Relaxed crystal structures

CaCO3 (P21/c), relaxed in r2SCAN:
{"group": "P2_1/c", "cell": {"a": 5.312, "b": 3.688, "c": 10.602, "beta": 110.17}, "sites": [["Ca", "4e", 0.3111, 0.6762, 0.0924], ["C", "4e", 0.1441, 0.4758, 0.3218], ["O", "4e", 0.0818, 0.2258, 0.2068], ["O", "4e", 0.3716, 0.6396, 0.3248], ["O", "4e", 0.1591, 0.3103, 0.4366]]}

CaCO3 (Pnma), relaxed in r2SCAN:
{"group": "Pnma", "cell": {"a": 4.087, "b": 4.891, "c": 10.324}, "sites": [["Ca", "4c", 0.2583, 0.25, 0.0954], ["C", "4c", 0.6842, 0.25, 0.6757], ["O", "4c", 0.8151, 0.25, 0.8032], ["O", "8d", 0.746, 0.0187, 0.6113]]}

CaCO3 (Pnma), relaxed in r2SCAN:
{"group": "Pnma", "cell": {"a": 7.752, "b": 4.887, "c": 6.008}, "sites": [["Ca", "4c", 0.9091, 0.25, 0.2711], ["C", "4c", 0.8831, 0.25, 0.8086], ["O", "4c", 0.9892, 0.25, 0.6444], ["O", "8d", 0.8366, 0.022, 0.8962]]}

BaCO3 (Pnma), relaxed in r2SCAN:
{"group": "Pnma", "cell": {"a": 8.739, "b": 5.247, "c": 6.75}, "sites": [["Ba", "4c", 0.903, 0.25, 0.2667], ["C", "4c", 0.8879, 0.25, 0.8046], ["O", "4c", 0.9806, 0.25, 0.6554], ["O", "8d", 0.8453, 0.0371, 0.8817]]}

KNO3 (Pnma), relaxed in r2SCAN:
{"group": "Pnma", "cell": {"a": 7.465, "b": 5.572, "c": 6.728}, "sites": [["K", "4c", 0.985, 0.25, 0.3111], ["N", "4c", 0.8469, 0.25, 0.8693], ["O", "4c", 0.9453, 0.25, 0.7195], ["O", "8d", 0.7989, 0.0553, 0.947]]}

CaCO3 (P212121), relaxed in r2SCAN:
{"group": "P2_12_12_1", "cell": {"a": 4.073, "b": 4.786, "c": 10.649}, "sites": [["Ca", "4a", 0.2414, 0.8171, 0.3614], ["C", "4a", 0.687, 0.3001, 0.4286], ["O", "4a", 0.8187, 0.2134, 0.5481], ["O", "4a", 0.7477, 0.5706, 0.4067], ["O", "4a", 0.7472, 0.1203, 0.3363]]}

CaCO3 (P21), relaxed in r2SCAN:
{"group": "P2_1", "cell": {"a": 5.067, "b": 3.662, "c": 6.33, "beta": 98.63}, "sites": [["Ca", "2a", 0.6861, 0.91, 0.2522], ["C", "2a", 0.2016, 0.3146, 0.2459], ["O", "2a", 0.0398, -0.0854, 0.8047], ["O", "2a", 0.3845, 0.4162, 0.1356], ["O", "2a", 0.2713, 0.1004, 0.4065]]}

CaCO3 (P21/c), relaxed in PBEsol:
{"group": "P2_1/c", "cell": {"a": 5.306, "b": 3.675, "c": 10.57, "beta": 110.21}, "sites": [["Ca", "4e", 0.3104, 0.6765, 0.0925], ["C", "4e", 0.1445, 0.4744, 0.322], ["O", "4e", 0.0821, 0.2247, 0.2067], ["O", "4e", 0.3728, 0.6386, 0.3249], ["O", "4e", 0.159, 0.3091, 0.4375]]}
